Relaxed surfaces of NTa2 (P-3m1)

Miller indices refer to the conventional cell with roughly a = 3.1 Å, c = 4.9 Å. A slab's termination, or an adsorbate's site, needn't be the most stable one. Unless it was free, the lattice is the bulk crystal's, which may come from another functional.

A (01-11) slab (7 N and 14 Ta atoms), relaxed in r2SCAN:
21
Lattice="3.0741 0 0 -1.5371 5.5711 0 0 0 29.2905" pbc="T T F"
N 1.531 5.449 7.502
Ta -0.004 3.983 7.623
Ta 1.53 1.372 7.865
Ta 1.529 5.337 9.829
N 1.531 1.283 9.954
Ta -0.004 2.81 10.147
Ta 1.531 1.04 12.129
N -0.003 2.563 12.32
Ta 1.536 4.08 12.471
Ta -0.004 2.287 14.482
N 1.537 3.817 14.645
Ta 0.004 5.347 14.809
Ta 1.538 3.554 16.82
N 0.003 5.071 16.97
Ta 0.006 1.023 17.161
Ta 0.004 4.824 19.143
N 0.006 0.779 19.337
Ta 1.545 2.297 19.461
Ta 0.008 0.69 21.426
Ta 0.004 3.65 21.668
N 1.543 2.184 21.788

A (01-12) slab (18 N and 36 Ta atoms), relaxed in r2SCAN:
54
Lattice="6.1483 0 0 0 7.2319 0 0 0 31.114" pbc="T T F"
N 6.144 6.816 7.606
Ta 1.556 5.696 8.001
Ta 4.582 5.699 8.004
Ta 3.072 3.429 9.017
Ta 6.146 3.431 9.019
N 1.545 1.947 9.161
N 4.597 1.946 9.159
Ta 3.071 0.509 9.542
Ta 6.145 0.515 9.468
Ta 1.533 5.445 10.745
Ta 4.614 5.442 10.747
N 0 3.932 11.049
N 3.071 3.925 11.049
Ta 1.531 2.419 11.385
Ta 4.613 2.419 11.385
Ta 0 0.17 12.509
Ta 3.074 0.159 12.509
N 1.532 5.893 12.879
N 4.616 5.895 12.88
Ta 3.073 4.374 13.176
Ta 6.147 4.375 13.178
Ta 1.538 2.1 14.33
Ta 4.61 2.101 14.331
N 6.147 0.598 14.645
N 3.074 0.602 14.65
Ta 1.537 6.342 14.994
Ta 4.609 6.34 14.992
Ta 0.002 4.07 16.122
Ta 3.074 4.068 16.12
N 1.537 2.576 16.464
N 4.612 2.579 16.469
Ta 0.001 1.077 16.783
Ta 3.073 1.077 16.784
Ta 1.538 6.035 17.938
Ta 4.613 6.034 17.936
N 3.08 4.517 18.235
N 6.144 4.515 18.234
Ta 1.537 3.019 18.605
Ta 4.611 3.008 18.605
Ta 3.081 0.758 19.729
Ta 6.146 0.758 19.729
N 1.54 6.485 20.065
N 4.611 6.477 20.065
Ta 3.078 4.965 20.369
Ta 6.145 4.967 20.367
Ta 1.54 2.669 21.572
Ta 4.614 2.663 21.646
N 0.014 1.231 21.955
N 3.066 1.231 21.953
Ta 1.539 6.98 22.097
Ta 4.613 6.979 22.094
Ta 0.029 4.711 23.11
Ta 3.055 4.713 23.113
N 4.615 3.594 23.508

A (11-23) slab (10 N and 20 Ta atoms), relaxed in r2SCAN:
30
Lattice="5.3246 0 0 2.6623 6.724 0 0 0 25.483" pbc="T T F"
Ta 1.767 0.848 7.715
N 5.463 5.781 7.686
Ta 6.234 3.856 8.108
Ta 7.16 6.595 8.631
N 2.645 4.634 8.78
Ta 3.463 2.632 9.08
Ta 4.388 5.489 9.608
N 5.332 3.535 9.922
Ta 0.887 1.577 10.209
Ta 7.073 4.468 10.846
N 2.658 2.504 11.043
Ta 3.566 0.524 11.325
Ta 4.434 3.423 11.872
N 5.323 1.441 12.196
Ta 3.564 6.201 12.428
Ta 1.761 2.376 13.055
N 2.664 0.412 13.287
Ta 6.215 5.154 13.611
Ta 4.42 1.329 14.158
N 2.666 6.072 14.44
Ta 3.576 4.109 14.637
Ta 1.776 0.275 15.274
N 5.317 5.042 15.561
Ta 6.261 3.088 15.875
Ta 7.186 5.945 16.403
N 2.679 3.943 16.703
Ta 3.489 1.982 16.852
Ta 4.415 4.721 17.375
Ta 0.895 1.005 17.768
N 5.186 2.796 17.797

A (01-12) slab (9 N and 18 Ta atoms), relaxed in r2SCAN with the first 12 atoms held:
27
Lattice="3.0741 0 0 0 7.2319 0 0 0 30.7898" pbc="T T F"
Ta 0 0.152 12.531
N 1.537 5.88 12.855
Ta 0 4.377 13.179
Ta 1.537 2.112 14.332
N 0 0.609 14.656
Ta 1.537 6.337 14.98
Ta 0 4.072 16.134
N 1.537 2.569 16.458
Ta 0 1.066 16.782
Ta 1.537 6.032 17.935
N 0 4.529 18.259
Ta 1.537 3.026 18.583
N 0 6.845 7.613
Ta 1.537 5.664 7.9
Ta 0 3.401 9.04
N 1.537 1.934 9.159
Ta 0 0.499 9.467
Ta 1.537 5.457 10.728
N 0 3.928 11.066
Ta 1.537 2.404 11.392
Ta 0 0.772 19.726
N 1.537 6.499 20.067
Ta 0 4.987 20.386
Ta 1.537 2.679 21.599
N 0 1.249 21.949
Ta 1.537 6.997 22.1
Ta 0 4.737 23.063

A (12-34) slab (14 N and 28 Ta atoms), relaxed in r2SCAN:
42
Lattice="7.2319 0 0 -3.3116 7.1263 0 0 0 25.4799" pbc="T T F"
N 1.897 5.119 7.701
Ta -0.126 4.795 7.765
Ta 3.986 5.279 8.089
N -0.03 0.191 8.252
Ta 1.786 7.088 8.408
Ta 2.074 0.159 8.788
Ta -0.173 2.129 9.039
N 1.955 2.233 9.223
Ta 4.073 2.335 9.511
Ta 1.789 4.256 9.727
N 3.937 4.475 10.032
Ta -1.152 4.612 10.258
Ta 3.742 6.556 10.557
N -1.334 6.698 10.807
Ta 0.83 6.833 11.029
Ta 1.775 1.654 11.372
N 3.919 1.809 11.557
Ta 6.08 1.973 11.801
Ta 3.71 3.908 12.108
N -1.351 4.061 12.358
Ta 0.806 4.202 12.562
Ta -1.549 6.152 12.918
N 0.608 6.294 13.122
Ta 2.779 6.446 13.371
Ta 3.721 1.255 13.678
N 5.882 1.419 13.922
Ta 0.793 1.575 14.107
Ta -1.573 3.522 14.451
N 0.591 3.657 14.672
Ta 2.747 3.799 14.923
Ta 0.41 5.742 15.222
N 2.552 5.879 15.448
Ta -2.532 6.098 15.753
Ta 5.728 0.893 15.969
N 0.614 0.995 16.257
Ta 2.742 1.099 16.441
Ta 0.495 3.069 16.692
Ta 4.703 3.267 17.072
N 2.599 3.037 17.227
Ta 2.503 5.075 17.391
Ta -0.617 5.559 17.715
N 4.592 5.236 17.779

A (0001) slab (6 N and 12 Ta atoms), relaxed in r2SCAN:
18
Lattice="3.0741 0 0 0 5.3246 0 0 0 29.5813" pbc="T T F"
N 0 0.064 7.744
Ta 1.537 4.481 8.613
Ta 0 1.752 8.776
Ta 1.537 0.864 11.088
Ta 0 3.535 11.074
N 1.537 2.667 12.338
N 0 5.306 12.335
Ta 0 1.768 13.594
Ta 1.537 4.436 13.604
Ta 1.537 0.894 15.987
Ta 0 3.55 15.977
N 1.537 2.681 17.247
N 0 5.32 17.243
Ta 0 1.798 18.493
Ta 1.537 4.452 18.508
Ta 1.537 0.91 20.805
Ta 0 3.506 20.968
N 1.537 2.598 21.838

A (11-22) slab (10 N and 20 Ta atoms), relaxed in r2SCAN:
30
Lattice="5.3246 0 0 0 5.7792 0 0 0 27.8812" pbc="T T F"
Ta 1.908 0.972 7.813
N 2.868 5.032 8.072
Ta 3.531 3.194 8.796
Ta 4.561 0.257 8.871
N 0.018 4.162 9.382
Ta 0.861 2.32 9.985
Ta 1.775 5.166 10.025
N 2.679 3.282 10.678
Ta 3.561 1.397 11.303
Ta 4.425 4.368 11.393
N 0.007 2.503 11.982
Ta 0.897 0.644 12.616
Ta 1.786 3.591 12.653
N 2.657 1.7 13.276
Ta 4.435 2.743 13.944
Ta 3.552 5.601 13.937
N 0.005 0.865 14.605
Ta 0.877 4.753 15.228
Ta 1.766 1.92 15.265
N 2.656 0.062 15.899
Ta 3.562 3.976 16.488
Ta 4.426 1.168 16.579
N 5.308 5.062 17.203
Ta 1.801 0.244 17.896
Ta 0.888 3.178 17.856
N 2.645 4.182 18.499
Ta 3.426 2.308 19.01
Ta 4.456 5.15 19.086
N 5.119 3.312 19.809
Ta 0.754 1.593 20.068

A (11-24) slab (22 N and 44 Ta atoms), relaxed in r2SCAN:
66
Lattice="5.3246 0 0 0 15.7163 0 0 0 25.4296" pbc="T T F"
N 0.08 0.407 7.575
Ta 4.382 2.066 7.686
Ta 4.373 9.854 7.816
N 2.744 6.726 8.443
N 2.726 14.515 8.418
Ta 1.83 0.654 8.451
Ta 1.865 8.568 8.479
Ta 3.586 4.824 8.558
Ta 3.571 12.61 8.575
Ta 0.816 3.472 9.297
N 0.022 5.487 9.304
Ta 0.782 11.24 9.343
N 0.014 13.29 9.292
Ta 4.51 15.279 9.266
Ta 4.524 7.471 9.378
Ta 3.556 2.252 10.268
N 2.663 4.249 10.312
Ta 1.718 6.244 10.301
Ta 3.519 10.107 10.342
N 2.638 12.092 10.314
Ta 1.714 14.079 10.297
Ta 0.911 1.071 11.247
N 0.006 3.055 11.23
Ta 4.425 5.038 11.317
Ta 0.91 8.922 11.304
N 5.317 10.902 11.298
Ta 4.428 12.885 11.307
N 2.678 1.843 12.22
Ta 1.77 3.843 12.21
Ta 3.564 7.703 12.21
Ta 1.781 11.706 12.237
Ta 3.552 15.554 12.159
N 2.673 9.696 12.293
N 5.313 0.649 13.136
Ta 4.423 2.643 13.22
Ta 0.892 6.502 13.219
N 5.309 8.503 13.209
Ta 0.882 14.356 13.192
Ta 4.435 10.508 13.27
Ta 1.752 1.423 14.125
Ta 3.561 5.307 14.113
Ta 3.559 13.177 14.123
N 2.669 15.16 14.132
N 2.656 7.291 14.199
Ta 1.751 9.275 14.183
Ta 4.468 0.239 15.088
Ta 0.944 4.101 15.129
N 5.324 6.096 15.117
Ta 0.948 11.983 15.132
N 0.025 13.97 15.115
Ta 4.431 8.093 15.161
Ta 3.463 2.874 16.051
N 2.64 4.859 16.125
Ta 1.846 6.873 16.133
N 2.649 12.771 16.137
Ta 1.88 14.822 16.087
Ta 3.477 10.783 16.164
Ta 4.401 5.521 16.872
Ta 4.416 13.452 16.854
Ta 0.797 1.778 16.951
N 5.243 3.619 16.987
Ta 0.832 9.691 16.979
N 5.261 11.547 17.011
Ta 3.613 0.491 17.613
Ta 3.605 8.28 17.743
N 2.583 9.938 17.855

A (12-32) slab (24 N and 48 Ta atoms), relaxed in r2SCAN:
72
Lattice="5.7792 0 0 -0.7617 14.8938 0 0 0 26.0676" pbc="T T F"
N 5.542 0.241 7.579
Ta 3.843 1.243 7.855
Ta 0.615 8.589 7.943
N 4.833 2.983 8.191
N 1.632 10.341 8.228
Ta 0.902 1.769 8.289
Ta 3.544 9.305 8.399
Ta 3.004 3.956 8.722
Ta -0.23 11.281 8.767
Ta 0.134 4.526 9.159
Ta 2.669 11.951 9.218
N 4.049 5.649 9.265
N 0.803 13.046 9.264
Ta 4.728 14.089 9.314
Ta 2.224 6.732 9.508
Ta 5.159 7.297 10.002
Ta 1.92 14.734 9.977
N 0.812 0.961 10.186
N 3.357 8.44 10.287
Ta 4.736 2.092 10.407
Ta 1.477 9.517 10.454
Ta 1.898 2.739 10.976
N 0.018 3.842 11.143
Ta 4.409 10.195 11.091
N 2.531 11.28 11.209
Ta 3.916 4.92 11.391
Ta 0.631 12.33 11.391
Ta 1.084 5.577 11.889
Ta 3.617 13.019 11.943
N 4.969 6.632 12.144
N 1.693 14.068 12.087
Ta 0.561 0.261 12.193
Ta 3.086 7.716 12.306
Ta 3.505 0.895 12.813
Ta 0.246 8.349 12.864
N 1.631 1.997 12.987
N 4.149 9.425 13.08
Ta 5.534 3.072 13.203
Ta 2.275 10.526 13.255
Ta 2.693 3.705 13.762
N 0.81 4.79 13.923
Ta -0.561 11.16 13.875
N 3.324 12.248 13.981
Ta 1.401 13.297 14.125
Ta 4.695 5.845 14.178
Ta 1.864 6.502 14.676
Ta 4.386 13.985 14.676
N 3.248 0.142 14.858
N -0.018 7.579 14.924
Ta 1.37 1.227 14.977
Ta 3.881 8.682 15.092
Ta 4.303 1.904 15.613
Ta 1.043 9.329 15.661
N 2.423 2.981 15.78
N 4.968 10.46 15.881
Ta 0.621 4.124 16.065
Ta 3.097 11.582 16.09
Ta 3.556 4.689 16.56
N 1.73 5.772 16.802
Ta 0.29 12.226 16.753
N 4.215 13.269 16.803
Ta -0.134 6.896 16.909
Ta 2.348 14.364 16.85
Ta 0.23 0.141 17.301
Ta 2.775 7.465 17.346
Ta 2.235 2.116 17.668
N 4.147 1.08 17.839
Ta 4.877 9.652 17.778
N 0.946 8.438 17.876
Ta 5.165 2.833 18.124
Ta 1.936 10.178 18.213
N 0.237 11.181 18.489

A (10-11) slab (7 N and 14 Ta atoms), relaxed in r2SCAN:
21
Lattice="3.0741 0 0 1.5371 5.5711 0 0 0 30.8496" pbc="T T F"
Ta 1.538 0.627 7.748
N 3.075 4.38 8.5
Ta 3.075 2.468 9.261
Ta 1.538 4.98 9.895
N 1.538 3.006 10.737
Ta 1.537 1.115 11.678
Ta 3.076 3.71 12.148
N 3.075 1.752 13.075
Ta 1.536 5.386 14.06
Ta 1.54 2.438 14.453
N 1.537 0.482 15.425
Ta 3.072 4.097 16.396
Ta 3.075 1.149 16.79
N 1.536 4.783 17.775
Ta 1.535 2.825 18.701
Ta 3.074 5.42 19.172
N 3.073 3.529 20.113
Ta 3.073 1.556 20.954
Ta 1.537 4.067 21.589
N 1.536 2.155 22.349
Ta 1.536 0.337 23.102

A (12-33) slab (24 N and 48 Ta atoms), relaxed in r2SCAN:
72
Lattice="5.7792 0 0 1.6352 16.1844 0 0 0 25.177" pbc="T T F"
N 5.775 0.338 7.549
Ta 4.672 1.948 7.943
Ta 1.714 1.297 8.051
N 0.68 3.054 8.083
Ta 5.512 9.999 8.146
Ta 2.697 9.281 8.157
N 1.574 11.01 8.156
Ta 2.568 3.866 8.886
Ta 5.508 4.712 8.896
Ta 3.447 11.892 8.929
Ta 6.365 12.74 8.908
N 2.43 13.787 9.04
N 1.555 5.746 9.067
Ta 7.152 15.584 9.311
Ta 6.327 7.526 9.517
Ta 3.435 6.62 9.63
Ta 4.305 14.649 9.64
N 1.636 0.388 9.946
N 2.447 8.491 10.087
Ta 3.557 1.361 10.417
Ta 0.614 2.278 10.392
Ta 1.417 10.351 10.456
Ta 4.364 9.47 10.564
N 2.475 3.244 10.906
N 3.307 11.34 10.957
Ta 1.412 5.129 11.302
Ta 2.224 13.225 11.266
Ta 4.321 4.236 11.372
Ta 5.169 12.316 11.432
N 3.28 6.127 11.687
N 4.111 14.216 11.656
Ta 3.013 16.063 12.027
Ta 2.203 7.963 12.149
Ta 5.158 7.068 12.192
Ta 6.01 15.153 12.161
N 3.28 0.84 12.527
N 4.078 8.927 12.65
Ta 5.155 1.804 13.028
Ta 2.201 2.699 12.985
Ta 2.984 10.798 13.016
Ta 5.981 9.889 13.15
N 4.078 3.64 13.491
N 4.882 11.736 13.521
Ta 3.824 13.635 13.745
Ta 3.038 5.531 13.805
Ta 5.946 4.638 13.875
Ta 6.769 12.727 13.912
N 5.686 14.612 14.22
N 4.883 6.523 14.271
Ta 2.995 0.297 14.613
Ta 1.797 15.6 14.721
Ta 0.965 7.489 14.785
Ta 3.802 8.406 14.76
N 4.911 1.276 15.09
N 5.722 9.379 15.231
Ta 3.924 3.147 15.547
Ta 4.689 11.302 15.537
Ta 1.032 2.241 15.66
Ta 1.842 10.367 15.866
N 5.803 4.021 16.11
N 6.564 12.165 16.137
Ta 5.547 14.06 16.248
Ta 1.851 5.055 16.281
Ta 4.791 5.901 16.291
Ta 2.629 13.211 16.269
Ta 4.662 0.486 17.021
N 1.641 14.941 17.021
Ta 3.482 15.953 17.031
N 0.899 6.713 17.094
Ta 5.644 8.47 17.126
Ta 2.687 7.819 17.234
N 1.584 9.429 17.628

A (10-10) slab (12 N and 24 Ta atoms), relaxed in r2SCAN:
36
Lattice="5.7792 0 0 2.5087 5.2063 0 0 0 30.8737" pbc="T T F"
N 0.221 0.139 7.611
Ta 5.995 1.96 8.437
Ta 4.368 4.55 8.437
Ta 7.241 4.548 9
Ta 3.008 1.89 9.302
N 4.955 1.262 10.102
N 3.288 3.916 10.102
Ta 1.084 0.681 11.02
Ta 5.208 3.271 11.023
Ta 3.92 0.626 11.878
Ta 2.265 3.26 11.878
N 0.005 0.003 12.776
N 4.136 2.598 12.768
Ta 6.025 1.968 13.665
Ta 4.388 4.573 13.665
Ta 3.085 1.938 14.548
Ta 7.216 4.533 14.566
N 4.963 1.299 15.437
N 3.325 3.907 15.437
Ta 1.072 0.673 16.307
Ta 5.203 3.268 16.326
Ta 3.9 0.633 17.209
Ta 2.263 3.238 17.209
N 4.152 2.608 18.106
N 8.283 5.203 18.098
Ta 6.023 1.946 18.996
Ta 4.368 4.581 18.996
Ta 3.08 1.935 19.85
Ta 7.204 4.525 19.853
N 5 1.29 20.771
N 3.333 3.944 20.771
Ta 5.28 3.317 21.571
Ta 1.047 0.658 21.874
Ta 3.92 0.656 22.436
Ta 2.293 3.246 22.436
N 8.067 5.067 23.263

A (11-25) slab (13 N and 26 Ta atoms), relaxed in r2SCAN:
39
Lattice="5.3246 0 0 2.6623 9.1112 0 0 0 25.9907" pbc="T T F"
Ta 1.747 0.69 7.789
N 2.718 6.771 8.209
Ta 7.181 8.523 8.322
Ta 6.248 3.333 8.83
N 5.393 5.229 8.867
Ta 4.5 7.114 9.05
Ta 3.45 1.91 9.476
N 2.679 3.944 9.632
Ta 1.834 5.914 9.827
Ta 0.863 0.642 10.306
N 5.315 2.632 10.509
Ta 4.383 4.619 10.695
Ta 6.236 8.456 11.115
N 2.666 1.329 11.358
Ta 1.766 3.32 11.58
Ta 3.578 7.181 11.919
N 5.321 0.024 12.213
Ta 4.456 2.03 12.373
Ta 6.213 5.857 12.734
N 5.325 7.85 12.995
Ta 1.774 0.732 13.256
Ta 3.531 4.559 13.618
N 2.666 6.565 13.778
Ta 7.072 8.519 14.072
Ta 6.221 3.269 14.41
N 5.321 5.26 14.633
Ta 4.414 7.244 14.875
Ta 3.604 1.971 15.295
N 2.672 3.957 15.482
Ta 1.799 5.947 15.684
Ta 0.828 0.675 16.164
N 5.308 2.645 16.359
Ta 4.537 4.679 16.514
Ta 6.15 8.586 16.941
N 2.594 1.36 17.124
Ta 1.738 3.256 17.161
Ta 3.468 7.177 17.669
N 7.931 8.929 17.782
Ta 6.24 5.899 18.202

A (01-13) slab (10 N and 20 Ta atoms), relaxed in r2SCAN:
30
Lattice="3.0741 0 0 -1.5371 9.3669 0 0 0 28.9857" pbc="T T F"
Ta -0.001 3.324 7.717
N -0.001 6.898 8.392
Ta 1.536 5.73 8.774
Ta 1.537 1.374 9.122
N 1.537 9.329 9.599
Ta -0.001 7.947 10.15
Ta 0 3.672 10.402
N 1.536 2.25 11.011
Ta -0.002 0.842 11.658
Ta 1.537 5.946 11.765
N 0 4.558 12.427
Ta 1.536 3.121 13.007
Ta 0 8.211 13.192
N 1.537 6.795 13.785
Ta 0 5.397 14.409
Ta 0 1.126 14.577
N 0.001 9.095 15.201
Ta 1.537 7.679 15.793
Ta 1.538 3.402 15.978
N 0 1.965 16.559
Ta 1.537 0.578 17.22
Ta 0.002 5.682 17.328
N 1.538 4.274 17.974
Ta 0 2.852 18.583
Ta 1.538 7.943 18.836
N 0.001 6.561 19.386
Ta 1.537 5.149 19.864
Ta 1.538 0.794 20.211
N 1.538 8.993 20.593
Ta 0.001 3.2 21.268

A (11-21) slab (20 N and 40 Ta atoms), relaxed in r2SCAN:
60
Lattice="5.7792 0 0 0.8735 9.4519 0 0 0 29.5644" pbc="T T F"
N 1.056 9.267 7.62
Ta 5.169 3.769 8.107
Ta 2.774 8.36 8.073
Ta 5.689 7.927 8.608
Ta 2.224 3.14 8.732
N 4.156 2.156 8.808
N 1.767 6.795 8.831
Ta 0.24 1.156 9.165
Ta 3.583 5.798 9.328
Ta 3.089 0.638 9.929
Ta 0.662 5.395 9.942
N 5.825 9.056 10.339
N 2.477 4.311 10.437
Ta 4.369 3.27 10.803
Ta 1.907 7.996 10.783
Ta 1.414 2.733 11.51
Ta 4.74 7.453 11.471
N 3.312 1.703 11.859
N 0.855 6.442 11.875
Ta 5.208 0.685 12.181
Ta 2.753 5.431 12.238
Ta 2.255 0.159 12.909
Ta 5.584 4.892 12.936
N 1.692 3.879 13.328
N 5.013 8.598 13.303
Ta 3.571 2.861 13.703
Ta 1.121 7.597 13.705
Ta 0.626 2.307 14.408
Ta 3.961 7.054 14.416
N 2.507 1.292 14.77
N 5.837 6.039 14.794
Ta 4.383 0.276 15.149
Ta 1.938 5.023 15.156
Ta 4.772 4.469 15.862
Ta 2.317 9.185 15.859
N 0.873 3.451 16.237
N 4.205 8.184 16.261
Ta 2.76 2.438 16.628
Ta 6.088 7.171 16.655
Ta 5.591 1.899 17.326
Ta 3.136 6.645 17.383
N 1.709 0.888 17.69
N 5.032 5.627 17.706
Ta 1.151 4.597 18.054
Ta 4.477 9.329 18.093
Ta 3.974 4.06 18.761
Ta 1.531 8.786 18.781
N 5.867 3.019 19.127
N 3.393 7.726 19.226
Ta 1.903 1.935 19.623
Ta 5.255 6.693 19.636
Ta 4.761 1.533 20.236
Ta 2.324 6.174 20.4
N 0.798 0.535 20.734
Ta 6.119 4.19 20.833
N 4.188 5.174 20.757
Ta 3.528 8.855 20.957
Ta 3.175 3.561 21.457
Ta 6.443 8.422 21.492
N 2.383 7.515 21.944

A (21-34) slab (28 N and 56 Ta atoms), relaxed in r2SCAN:
84
Lattice="7.8581 0 0 1.7628 13.1167 0 0 0 25.7802" pbc="T T F"
N 9.407 12.988 7.57
Ta 3.213 2.155 8.001
Ta 7.981 8.585 8.002
Ta 5.873 0.663 8.114
N 1.263 2.662 8.209
Ta 2.715 7.3 8.152
N 6.045 9.112 8.226
Ta 9.203 11.239 8.512
Ta 4.4 4.751 8.594
Ta 7.208 3.398 8.817
Ta 4.172 9.829 8.764
N 2.46 5.436 8.955
N 7.243 11.963 8.959
Ta 0.774 0.818 9.103
Ta 5.557 7.334 9.284
Ta 8.296 6.202 9.538
Ta 5.254 12.791 9.505
N 6.691 1.63 9.777
N 3.613 8.158 9.84
Ta 1.983 3.666 10.025
Ta 6.784 10.199 9.988
Ta 4.667 2.37 10.321
Ta 1.597 8.888 10.326
N 4.775 10.867 10.502
N 7.837 4.308 10.563
Ta 7.995 12.909 10.84
Ta 3.17 6.346 10.915
Ta 2.8 11.613 10.962
Ta 5.844 5.051 11.054
N 4.225 0.486 11.308
N 1.172 7.042 11.374
Ta 7.448 2.443 11.593
Ta 4.402 9.043 11.613
Ta 2.224 1.234 11.817
Ta 7.028 7.771 11.836
N 2.43 9.792 12.133
N 5.471 3.228 12.156
Ta 5.593 11.743 12.344
Ta 0.778 5.181 12.389
Ta 3.478 3.949 12.622
Ta 8.285 10.488 12.57
N 6.657 5.922 12.924
N 3.606 12.487 12.856
Ta 5.023 1.344 13.158
Ta 1.978 7.921 13.211
Ta 7.723 0.112 13.391
Ta 4.671 6.666 13.436
N 3.03 2.065 13.624
N 7.834 8.618 13.647
Ta 3.235 10.638 13.945
Ta 6.277 4.059 13.963
Ta 1.053 2.85 14.187
Ta 5.862 9.366 14.167
N 9.092 11.367 14.406
N 4.275 4.807 14.472
Ta 2.656 0.241 14.726
Ta 7.463 6.797 14.819
Ta 2.269 5.5 14.94
Ta 7.093 12.063 14.865
N 0.664 0.984 15.217
N 5.488 7.542 15.278
Ta 3.834 2.922 15.459
Ta 8.666 9.522 15.454
Ta 6.517 1.627 15.755
Ta 3.479 8.211 15.792
N 6.65 10.252 15.94
N 1.809 3.663 16.003
Ta 1.967 12.207 16.242
Ta 5.009 5.618 16.275
Ta 4.706 11.075 16.496
Ta 7.726 4.475 16.677
N 3.02 6.446 16.822
N 7.803 12.973 16.825
Ta 1.292 1.894 16.963
Ta 6.091 8.581 17.016
Ta 4.101 0.541 17.186
Ta 1.06 7.171 17.268
N 7.237 2.631 17.571
N 4.219 9.298 17.554
Ta 7.548 11.11 17.628
Ta 2.628 4.629 17.666
Ta 5.288 3.138 17.779
Ta 2.282 9.824 17.778
N 0.857 5.422 18.21

A (10-13) slab (20 N and 40 Ta atoms), relaxed in r2SCAN:
60
Lattice="6.1483 0 0 1.5371 9.3669 0 0 0 28.8092" pbc="T T F"
N 6.175 0.219 7.641
Ta 6.18 2.137 7.675
Ta 3.177 2.258 7.899
Ta 3.038 4.977 8.829
N 6.133 7.089 8.849
Ta 6.156 5.027 8.85
N 3.09 7.103 8.878
Ta 3.053 9.141 8.93
Ta 6.197 9.145 8.93
Ta 1.521 2.615 10.067
Ta 4.596 2.658 10.102
N 1.535 4.804 10.278
N 4.591 4.832 10.252
Ta 4.611 7.005 10.34
Ta 1.54 6.981 10.363
Ta 3.076 0.372 11.437
Ta 6.147 0.372 11.445
N 6.176 2.547 11.636
N 3.073 2.557 11.633
Ta 3.076 4.746 11.78
Ta 6.143 4.741 11.78
Ta 3.073 7.487 12.857
Ta 6.149 7.48 12.854
N 1.55 0.288 12.976
N 4.605 0.288 12.98
Ta 1.545 2.453 13.177
Ta 4.618 2.455 13.178
Ta 1.531 5.23 14.288
Ta 4.606 5.227 14.297
N 1.535 7.383 14.408
N 4.613 7.384 14.402
Ta 3.08 0.17 14.522
Ta 6.153 0.173 14.512
Ta 3.066 2.947 15.632
Ta 6.141 2.945 15.631
N 3.061 5.112 15.833
N 6.154 5.113 15.829
Ta 3.076 7.28 15.952
Ta 6.147 7.287 15.956
Ta 1.535 0.654 17.03
Ta 4.616 0.66 17.029
N 1.538 2.843 17.176
N 4.583 2.854 17.173
Ta 1.535 5.028 17.372
Ta 4.613 5.028 17.364
Ta 4.608 7.787 18.446
N 3.076 0.596 18.531
Ta 1.537 7.762 18.469
N 6.168 0.568 18.557
Ta 6.163 2.742 18.707
Ta 3.09 2.785 18.742
Ta 3.095 5.626 19.879
Ta 6.1 5.623 19.879
N 3.058 7.665 19.931
Ta 1.573 0.423 19.98
Ta 4.603 0.373 19.959
N 6.164 7.678 19.96
Ta 1.434 3.142 20.91
Ta 4.58 3.263 21.134
N 4.584 5.181 21.168

A (11-20) slab (20 N and 40 Ta atoms), relaxed in r2SCAN:
60
Lattice="7.2319 0 0 0.6087 7.2062 0 0 0 30.2707" pbc="T T F"
N 1.96 1.802 7.388
Ta 2.325 3.802 7.662
Ta 2.204 7.007 7.662
N 3.891 3.657 8.926
N 0.638 7.152 8.926
Ta 3.414 1.518 9.07
Ta 0.507 2.085 9.07
Ta 7.487 5.056 9.072
Ta 4.274 5.753 9.072
Ta 5.752 0.326 10.37
Ta 5.401 3.277 10.37
N 5.88 5.405 10.473
N 1.96 1.802 10.569
Ta 2.384 3.94 10.61
Ta 2.145 6.87 10.61
N 7.214 0.007 12.065
Ta 3.493 1.473 12.092
Ta 0.427 2.13 12.092
N 3.938 3.597 12.065
Ta 7.354 5.091 12.06
Ta 4.407 5.719 12.06
Ta 5.726 0.328 13.577
N 1.96 1.802 13.596
Ta 5.426 3.275 13.577
Ta 2.406 3.928 13.621
N 5.88 5.405 13.609
Ta 2.123 6.882 13.621
N 7.213 0.002 15.135
Ta 3.478 1.487 15.135
Ta 0.443 2.117 15.135
N 3.939 3.601 15.135
Ta 7.379 5.08 15.135
Ta 4.382 5.729 15.135
Ta 5.726 0.328 16.693
N 1.96 1.802 16.675
Ta 5.426 3.275 16.693
Ta 2.406 3.928 16.65
N 5.88 5.405 16.662
Ta 2.123 6.882 16.65
N 7.214 0.007 18.206
Ta 3.493 1.473 18.179
Ta 0.427 2.13 18.179
N 3.938 3.597 18.206
Ta 7.354 5.091 18.211
Ta 4.407 5.719 18.211
N 1.96 1.802 19.702
Ta 2.384 3.94 19.661
Ta 2.145 6.87 19.661
N 5.88 5.405 19.798
Ta 5.752 0.326 19.901
Ta 5.401 3.277 19.901
Ta 3.414 1.518 21.201
Ta 0.507 2.085 21.201
Ta 7.487 5.056 21.198
Ta 4.274 5.753 21.198
N 3.891 3.657 21.344
N 0.638 7.152 21.344
Ta 2.325 3.802 22.609
Ta 2.204 7.007 22.609
N 1.96 1.802 22.883

A (10-13) slab (10 N and 20 Ta atoms), relaxed in r2SCAN with the first 10 atoms held:
30
Lattice="3.0741 0 0 1.5371 9.3669 0 0 0 28.6656" pbc="T T F"
Ta 3.074 4.726 11.766
Ta 3.074 7.484 12.87
N 1.537 0.287 13.014
Ta 1.537 2.456 13.157
Ta 1.537 5.214 14.261
N 1.537 7.384 14.405
Ta 3.074 0.186 14.548
Ta 3.074 2.944 15.652
N 3.074 5.114 15.796
Ta 3.074 7.283 15.939
N 3.074 0.301 7.619
Ta 3.075 2.225 7.713
Ta 3.074 9.148 8.832
Ta 3.074 5.03 8.855
N 3.074 7.114 8.859
Ta 1.537 2.608 10.076
N 1.537 4.806 10.266
Ta 1.537 6.993 10.386
Ta 3.074 0.353 11.457
N 3.074 2.541 11.614
Ta 1.536 0.658 17.043
N 1.537 2.857 17.159
Ta 1.537 5.031 17.371
Ta 1.537 7.807 18.453
N 3.073 0.597 18.572
Ta 3.074 2.758 18.685
Ta 3.074 5.663 19.829
Ta 1.536 0.429 20.001
N 3.074 7.717 19.955
Ta 1.537 3.493 20.886
